Relaxed structures from a DFT study of CH3CC adsorbed on Al-terminated θ-CuAl2(001)

They can include metastable forms and reference structures, such as a clean host or a free molecule. Learned potentials proposed many of the starting structures, and made any amorphous part.

A slab (Al64C3Cu24H3), relaxed in rev-vdW-DF2 with the first 48 atoms held:
94
Lattice="12.0884 0 0 0 12.0884 0 0 0 25" pbc="T T F"
Al 3.979 0.957 6
Al 10.023 0.957 6
Al 0.957 2.065 6
Al 7.001 2.065 6
Al 5.088 3.979 6
Al 11.132 3.979 6
Al 2.065 5.088 6
Al 8.11 5.088 6
Al 3.979 7.001 6
Al 10.023 7.001 6
Al 0.957 8.11 6
Al 7.001 8.11 6
Al 5.088 10.023 6
Al 11.132 10.023 6
Al 2.065 11.132 6
Al 8.11 11.132 6
Cu 0 0 7.218
Cu 6.044 0 7.218
Cu 3.022 3.022 7.218
Cu 9.066 3.022 7.218
Cu 0 6.044 7.218
Cu 6.044 6.044 7.218
Cu 3.022 9.066 7.218
Cu 9.066 9.066 7.218
Al 2.065 0.957 8.435
Al 8.11 0.957 8.435
Al 5.088 2.065 8.435
Al 11.132 2.065 8.435
Al 0.957 3.979 8.435
Al 7.001 3.979 8.435
Al 3.979 5.088 8.435
Al 10.023 5.088 8.435
Al 2.065 7.001 8.435
Al 8.11 7.001 8.435
Al 5.088 8.11 8.435
Al 11.132 8.11 8.435
Al 0.957 10.023 8.435
Al 7.001 10.023 8.435
Al 3.979 11.132 8.435
Al 10.023 11.132 8.435
Cu 0 0 9.653
Cu 6.044 0 9.653
Cu 3.022 3.022 9.653
Cu 9.066 3.022 9.653
Cu 0 6.044 9.653
Cu 6.044 6.044 9.653
Cu 3.022 9.066 9.653
Cu 9.066 9.066 9.653
Al 3.992 0.951 10.823
Al 10.031 0.95 10.781
Al 0.936 2.099 10.814
Al 5.111 3.959 10.824
Al 2.066 5.113 10.822
Al 8.113 5.103 10.8
Al 3.977 7.011 10.832
Al 10.018 7.006 10.844
Al 0.95 8.125 10.788
Al 6.987 8.111 10.803
Al 5.115 10.028 10.782
Al 2.087 11.139 10.803
Al 8.121 11.14 10.79
Al 7.032 2.044 10.879
Al 11.097 4.002 10.872
Al 11.136 10.018 10.895
Cu 9.063 9.065 11.976
Cu 3.025 3.037 12.13
Cu 6.04 6.074 12.15
Cu 3.079 9.073 12.105
Cu 0.011 12.062 12.149
Cu 9.065 2.993 12.182
Cu 12.034 6.073 12.165
Cu 6.118 12.069 12.165
Al 5.194 8.265 13.044
Al 8.408 0.693 13.051
Al 2.134 0.911 13.086
Al 5.126 2.094 13.116
Al 11.189 2.076 13.118
Al 0.922 3.966 13.117
Al 6.964 3.968 13.125
Al 3.873 5.195 13.077
Al 9.815 5.231 13.081
Al 1.018 9.955 13.071
Al 4.009 11.145 13.126
Al 2.005 7.07 13.166
Al 7.961 7.117 13.391
Al 11.162 8.118 13.358
Al 7.099 10.092 13.413
Al 10.243 10.867 13.512
C 8.669 8.944 13.956
C 9.942 9.158 14.649
C 9.999 9.083 16.157
H 9.672 8.089 16.512
H 11.017 9.265 16.536
H 9.325 9.828 16.62

A slab (Al64C3Cu24H3), relaxed in rev-vdW-DF2 with the first 48 atoms held:
94
Lattice="12.0884 0 0 0 12.0884 0 0 0 25" pbc="T T F"
Al 3.979 0.957 6
Al 10.023 0.957 6
Al 0.957 2.065 6
Al 7.001 2.065 6
Al 5.088 3.979 6
Al 11.132 3.979 6
Al 2.065 5.088 6
Al 8.11 5.088 6
Al 3.979 7.001 6
Al 10.023 7.001 6
Al 0.957 8.11 6
Al 7.001 8.11 6
Al 5.088 10.023 6
Al 11.132 10.023 6
Al 2.065 11.132 6
Al 8.11 11.132 6
Cu 0 0 7.218
Cu 6.044 0 7.218
Cu 3.022 3.022 7.218
Cu 9.066 3.022 7.218
Cu 0 6.044 7.218
Cu 6.044 6.044 7.218
Cu 3.022 9.066 7.218
Cu 9.066 9.066 7.218
Al 2.065 0.957 8.435
Al 8.11 0.957 8.435
Al 5.088 2.065 8.435
Al 11.132 2.065 8.435
Al 0.957 3.979 8.435
Al 7.001 3.979 8.435
Al 3.979 5.088 8.435
Al 10.023 5.088 8.435
Al 2.065 7.001 8.435
Al 8.11 7.001 8.435
Al 5.088 8.11 8.435
Al 11.132 8.11 8.435
Al 0.957 10.023 8.435
Al 7.001 10.023 8.435
Al 3.979 11.132 8.435
Al 10.023 11.132 8.435
Cu 0 0 9.653
Cu 6.044 0 9.653
Cu 3.022 3.022 9.653
Cu 9.066 3.022 9.653
Cu 0 6.044 9.653
Cu 6.044 6.044 9.653
Cu 3.022 9.066 9.653
Cu 9.066 9.066 9.653
Al 3.914 0.892 10.733
Al 8.147 5.129 10.729
Al 9.997 0.959 10.791
Al 0.94 2.068 10.821
Al 11.142 3.968 10.829
Al 2.087 5.075 10.775
Al 3.975 6.978 10.775
Al 10.041 7.021 10.826
Al 6.996 8.136 10.81
Al 5.092 10.012 10.811
Al 2.028 11.094 10.831
Al 8.104 11.156 10.782
Al 7.011 2.069 10.866
Al 5.091 4.003 10.853
Al 0.965 8.095 10.877
Al 11.131 10.026 10.864
Cu 3.029 3.014 12.119
Cu 9.048 2.994 12.144
Cu 6.016 6.086 12.102
Cu 9.077 9.126 12.144
Cu 6.028 12.083 12.093
Cu 0.061 6.042 12.157
Cu 3.016 8.97 12.163
Cu 12.023 12.078 12.157
Al 5.055 2.01 12.966
Al 2.08 0.896 13.099
Al 11.159 2.11 13.116
Al 0.955 3.934 13.128
Al 7.189 4.209 13.087
Al 10.008 5.141 13.09
Al 2.456 6.585 13.079
Al 8.135 7.02 13.093
Al 11.168 8.14 13.135
Al 5.18 8.196 13.092
Al 3.928 11.104 13.102
Al 9.7 11.442 13.069
Al 0.937 9.995 13.151
Al 7.016 10.087 13.161
Al 7.775 1.234 13.577
Al 4.425 4.66 13.611
C 5.855 3.367 14.318
C 6.331 2.147 14.819
H 5.832 0.384 15.993
C 5.803 1.483 16.064
H 4.777 1.81 16.306
H 6.449 1.765 16.915

A slab (Al64C3Cu24H3), relaxed in rev-vdW-DF2 with the first 48 atoms held:
94
Lattice="12.0884 0 0 0 12.0884 0 0 0 25" pbc="T T F"
Al 3.979 0.957 6
Al 10.023 0.957 6
Al 0.957 2.065 6
Al 7.001 2.065 6
Al 5.088 3.979 6
Al 11.132 3.979 6
Al 2.065 5.088 6
Al 8.11 5.088 6
Al 3.979 7.001 6
Al 10.023 7.001 6
Al 0.957 8.11 6
Al 7.001 8.11 6
Al 5.088 10.023 6
Al 11.132 10.023 6
Al 2.065 11.132 6
Al 8.11 11.132 6
Cu 0 0 7.218
Cu 6.044 0 7.218
Cu 3.022 3.022 7.218
Cu 9.066 3.022 7.218
Cu 0 6.044 7.218
Cu 6.044 6.044 7.218
Cu 3.022 9.066 7.218
Cu 9.066 9.066 7.218
Al 2.065 0.957 8.435
Al 8.11 0.957 8.435
Al 5.088 2.065 8.435
Al 11.132 2.065 8.435
Al 0.957 3.979 8.435
Al 7.001 3.979 8.435
Al 3.979 5.088 8.435
Al 10.023 5.088 8.435
Al 2.065 7.001 8.435
Al 8.11 7.001 8.435
Al 5.088 8.11 8.435
Al 11.132 8.11 8.435
Al 0.957 10.023 8.435
Al 7.001 10.023 8.435
Al 3.979 11.132 8.435
Al 10.023 11.132 8.435
Cu 0 0 9.653
Cu 6.044 0 9.653
Cu 3.022 3.022 9.653
Cu 9.066 3.022 9.653
Cu 0 6.044 9.653
Cu 6.044 6.044 9.653
Cu 3.022 9.066 9.653
Cu 9.066 9.066 9.653
Al 3.958 0.955 10.814
Al 10.051 0.972 10.829
Al 6.981 2.087 10.8
Al 5.08 3.97 10.82
Al 11.137 3.984 10.836
Al 2.046 5.059 10.833
Al 8.136 5.073 10.79
Al 3.969 6.976 10.809
Al 10.023 6.974 10.778
Al 0.933 8.141 10.783
Al 5.109 9.995 10.806
Al 11.13 10.024 10.808
Al 2.062 11.14 10.818
Al 8.133 11.138 10.806
Al 0.917 2.098 10.855
Al 7.01 8.09 10.878
Cu 9.079 2.995 12.119
Cu 0.029 6.08 12.058
Cu 9.048 8.984 12.149
Cu 3.019 9.071 12.105
Cu 6.03 12.081 12.102
Cu 12.053 0.037 12.159
Cu 2.947 3.048 12.184
Cu 6.107 6.046 12.157
Al 2.148 0.857 13.042
Al 8.046 0.909 13.104
Al 5.089 2.082 13.104
Al 6.967 3.925 13.1
Al 3.993 5.163 13.107
Al 8.453 6.647 13.068
Al 2.082 7.059 13.104
Al 5.102 8.138 13.113
Al 11.149 8.103 13.12
Al 0.913 9.99 13.101
Al 6.957 9.993 13.105
Al 3.991 11.111 13.125
Al 9.941 11.072 13.097
Al 10.402 4.775 13.381
Al 10.643 1.661 13.521
Al 1.294 4.447 13.52
C 11.769 3.724 14.456
C 11.701 2.482 14.976
H 0.749 0.792 15.735
C 0.554 1.854 15.954
H 1.51 2.409 16.012
H 0.097 1.885 16.959

A slab (Al64C3Cu24H3), relaxed in rev-vdW-DF2 with the first 48 atoms held:
94
Lattice="12.0884 0 0 0 12.0884 0 0 0 25" pbc="T T F"
Al 3.979 0.957 6
Al 10.023 0.957 6
Al 0.957 2.065 6
Al 7.001 2.065 6
Al 5.088 3.979 6
Al 11.132 3.979 6
Al 2.065 5.088 6
Al 8.11 5.088 6
Al 3.979 7.001 6
Al 10.023 7.001 6
Al 0.957 8.11 6
Al 7.001 8.11 6
Al 5.088 10.023 6
Al 11.132 10.023 6
Al 2.065 11.132 6
Al 8.11 11.132 6
Cu 0 0 7.218
Cu 6.044 0 7.218
Cu 3.022 3.022 7.218
Cu 9.066 3.022 7.218
Cu 0 6.044 7.218
Cu 6.044 6.044 7.218
Cu 3.022 9.066 7.218
Cu 9.066 9.066 7.218
Al 2.065 0.957 8.435
Al 8.11 0.957 8.435
Al 5.088 2.065 8.435
Al 11.132 2.065 8.435
Al 0.957 3.979 8.435
Al 7.001 3.979 8.435
Al 3.979 5.088 8.435
Al 10.023 5.088 8.435
Al 2.065 7.001 8.435
Al 8.11 7.001 8.435
Al 5.088 8.11 8.435
Al 11.132 8.11 8.435
Al 0.957 10.023 8.435
Al 7.001 10.023 8.435
Al 3.979 11.132 8.435
Al 10.023 11.132 8.435
Cu 0 0 9.653
Cu 6.044 0 9.653
Cu 3.022 3.022 9.653
Cu 9.066 3.022 9.653
Cu 0 6.044 9.653
Cu 6.044 6.044 9.653
Cu 3.022 9.066 9.653
Cu 9.066 9.066 9.653
Al 6.964 2.102 10.745
Al 3.967 0.939 10.821
Al 0.956 2.082 10.815
Al 5.088 3.978 10.83
Al 11.152 3.978 10.815
Al 2.077 5.099 10.812
Al 8.128 5.1 10.821
Al 3.967 6.989 10.812
Al 10.008 6.998 10.823
Al 0.948 8.118 10.825
Al 6.984 8.11 10.816
Al 5.088 10.003 10.815
Al 11.153 10.001 10.767
Al 2.068 11.146 10.823
Al 10.012 0.942 10.869
Al 8.124 11.143 10.869
Cu 12.085 0.022 12.125
Cu 3.04 3.02 12.125
Cu 9.095 3.028 12.119
Cu 6.047 6.026 12.125
Cu -0.001 6.063 12.123
Cu 3.003 9.068 12.123
Cu 9.044 9.07 12.125
Cu 6.039 12.06 12.12
Al 8.013 1.055 13.05
Al 2.101 0.935 13.113
Al 5.131 2.073 13.099
Al 11.248 2.178 13.065
Al 6.994 3.935 13.099
Al 0.998 4.021 13.141
Al 3.946 5.12 13.105
Al 10.003 5.13 13.11
Al 2.092 6.974 13.104
Al 8.132 6.966 13.113
Al 5.046 8.069 13.141
Al 11.142 8.151 13.109
Al 6.89 9.907 13.066
Al 0.915 10.013 13.109
Al 10.106 11.048 13.096
Al 3.937 11.152 13.11
C 9.132 12.029 14.517
C 8.507 0.58 15.384
H 6.758 1.108 16.448
C 7.848 1.258 16.486
H 8.046 2.341 16.459
H 8.221 0.86 17.444

A slab (Al64C3Cu24H3), relaxed in rev-vdW-DF2 with the first 48 atoms held:
94
Lattice="12.0884 0 0 0 12.0884 0 0 0 25" pbc="T T F"
Al 3.979 0.957 6
Al 10.023 0.957 6
Al 0.957 2.065 6
Al 7.001 2.065 6
Al 5.088 3.979 6
Al 11.132 3.979 6
Al 2.065 5.088 6
Al 8.11 5.088 6
Al 3.979 7.001 6
Al 10.023 7.001 6
Al 0.957 8.11 6
Al 7.001 8.11 6
Al 5.088 10.023 6
Al 11.132 10.023 6
Al 2.065 11.132 6
Al 8.11 11.132 6
Cu 0 0 7.218
Cu 6.044 0 7.218
Cu 3.022 3.022 7.218
Cu 9.066 3.022 7.218
Cu 0 6.044 7.218
Cu 6.044 6.044 7.218
Cu 3.022 9.066 7.218
Cu 9.066 9.066 7.218
Al 2.065 0.957 8.435
Al 8.11 0.957 8.435
Al 5.088 2.065 8.435
Al 11.132 2.065 8.435
Al 0.957 3.979 8.435
Al 7.001 3.979 8.435
Al 3.979 5.088 8.435
Al 10.023 5.088 8.435
Al 2.065 7.001 8.435
Al 8.11 7.001 8.435
Al 5.088 8.11 8.435
Al 11.132 8.11 8.435
Al 0.957 10.023 8.435
Al 7.001 10.023 8.435
Al 3.979 11.132 8.435
Al 10.023 11.132 8.435
Cu 0 0 9.653
Cu 6.044 0 9.653
Cu 3.022 3.022 9.653
Cu 9.066 3.022 9.653
Cu 0 6.044 9.653
Cu 6.044 6.044 9.653
Cu 3.022 9.066 9.653
Cu 9.066 9.066 9.653
Al 2.102 11.168 10.744
Al 3.978 0.956 10.83
Al 10.003 0.956 10.815
Al 0.939 2.077 10.821
Al 6.989 2.077 10.812
Al 5.099 3.967 10.812
Al 11.146 3.976 10.823
Al 2.082 5.088 10.815
Al 8.118 5.096 10.825
Al 3.978 6.981 10.815
Al 10.001 6.979 10.767
Al 6.998 8.124 10.824
Al 5.1 10.005 10.821
Al 8.11 11.148 10.816
Al 0.943 8.121 10.869
Al 11.143 10.008 10.869
Cu 12.06 0.005 12.12
Cu 3.02 3.004 12.125
Cu 9.068 3.041 12.123
Cu 0.022 6.047 12.125
Cu 6.063 6.045 12.123
Cu 3.028 9.038 12.119
Cu 9.07 9.088 12.125
Cu 6.026 12.086 12.125
Al 1.054 10.12 13.049
Al 2.072 0.913 13.099
Al 8.069 0.998 13.141
Al 5.12 2.098 13.105
Al 11.152 2.107 13.11
Al 0.934 3.943 13.113
Al 6.974 3.952 13.104
Al 4.021 5.046 13.141
Al 10.013 5.129 13.109
Al 2.177 6.884 13.065
Al 8.151 6.99 13.109
Al 11.048 8.026 13.096
Al 5.129 8.13 13.11
Al 6.966 10.001 13.113
Al 3.935 11.139 13.099
Al 9.907 11.243 13.066
C 12.03 9 14.517
C 0.58 9.625 15.385
H 2.343 10.1 16.449
C 1.258 10.284 16.486
H 1.094 11.372 16.459
H 0.873 9.898 17.445
